Relaxed structures: P4/nmm ZrSiSe(001) on P42/mnm MoO2(001)

2 cells of ZrSiSe(001) on 1 of MoO2(001), with [1-10] along [100]; the film is strained by −3.8% and −3.8% in the plane and +5.4% along its normal. The learned potential PET-MAD placed the film on the substrate, for up to three pairs of terminations. DFT then relaxed up to 6 Å on each side of the interface, with the rest of the substrate held and the rest of the film rigid, and the same atoms of each slab alone.

The interface (9 Mo, 18 O, 8 Se, 8 Si and 8 Zr atoms), relaxed in r2SCAN+rVV10:
51
Lattice="4.912 0 0 0 4.912 0 0 0 43.2" pbc="T T F"
O 1.306 1.305 7.345
O 3.607 3.607 7.337
Mo 4.91 4.91 7.59
O 3.824 1.087 8.745
Mo 2.455 2.452 8.698
O 1.086 3.823 8.74
O 1.378 1.375 10.027
O 3.535 3.534 10.026
Mo 0 4.91 10.034
Mo 2.457 2.454 11.261
O 3.851 1.058 11.44
O 1.057 3.852 11.439
Mo 0 0 12.848
O 1.382 1.382 12.848
O 3.53 3.53 12.848
O 3.828 1.088 14.157
O 1.085 3.825 14.157
Mo 2.456 2.456 14.268
Mo 0 0 15.462
O 1.367 1.369 15.507
O 3.545 3.542 15.508
O 3.843 1.071 16.826
Mo 2.456 2.456 16.815
O 1.068 3.841 16.826
O 1.322 1.324 18.1
O 3.591 3.589 18.099
Mo 0 0 18.182
Se 3.688 1.225 20.198
Se 1.224 3.688 20.198
Zr 1.219 1.219 21.395
Zr 3.693 3.693 21.395
Si 0 0 23.567
Si 2.456 0 23.561
Si 0 2.456 23.561
Si 2.456 2.456 23.557
Zr 3.684 1.228 25.748
Zr 1.228 3.684 25.748
Se 1.228 1.229 26.884
Se 3.684 3.685 26.884
Se 3.683 1.227 29.248
Se 1.227 3.683 29.248
Zr 1.228 1.225 30.383
Zr 3.684 3.681 30.383
Si 4.907 2.448 32.555
Si 2.455 2.451 32.554
Si 2.451 4.904 32.555
Si 4.911 4.907 32.554
Zr 3.678 1.218 34.715
Zr 1.222 3.674 34.715
Se 1.221 1.219 35.926
Se 3.676 3.675 35.926

The slab of P42/mnm MoO2(001) alone (9 Mo and 18 O atoms), relaxed in r2SCAN+rVV10:
27
Lattice="4.912 0 0 0 4.912 0 0 0 24" pbc="T T F"
O 1.306 1.305 6.547
O 3.607 3.607 6.539
Mo 4.91 4.91 6.792
O 3.824 1.087 7.947
Mo 2.455 2.452 7.899
O 1.086 3.823 7.942
O 1.378 1.375 9.229
O 3.535 3.534 9.228
Mo 0 4.91 9.235
Mo 2.457 2.454 10.463
O 3.851 1.058 10.642
O 1.057 3.852 10.641
Mo 0 0 12.05
O 1.382 1.382 12.05
O 3.53 3.53 12.05
O 3.831 1.081 13.391
O 1.081 3.831 13.391
Mo 2.456 2.456 13.499
Mo 0 0 14.684
O 1.375 1.376 14.761
O 3.536 3.537 14.761
O 3.83 1.083 16.072
Mo 2.456 2.457 16.058
O 1.082 3.83 16.072
Mo 0 0 17.23
O 1.308 1.31 17.413
O 3.602 3.604 17.413

The strained slab of P4/nmm ZrSiSe(001) alone (8 Se, 8 Si and 8 Zr atoms), relaxed in r2SCAN+rVV10:
24
Lattice="4.912 0 0 0 4.912 0 0 0 28.8" pbc="T T F"
Se 3.685 1.224 6.492
Se 1.229 3.679 6.492
Zr 1.229 1.223 7.705
Zr 3.685 3.679 7.705
Si 0.001 2.451 9.891
Si 2.456 2.452 9.891
Si 0 4.908 9.891
Si 2.457 4.907 9.891
Zr 3.684 1.224 12.083
Zr 1.228 3.68 12.083
Se 1.227 1.224 13.219
Se 3.683 3.68 13.219
Se 3.683 1.223 15.584
Se 1.227 3.679 15.584
Zr 1.227 1.221 16.718
Zr 3.683 3.677 16.718
Si 2.455 2.446 18.89
Si 4.907 2.444 18.89
Si 2.451 4.9 18.89
Si 4.911 4.902 18.89
Zr 3.677 1.214 21.05
Zr 1.221 3.67 21.05
Se 1.22 1.214 22.262
Se 3.676 3.67 22.262
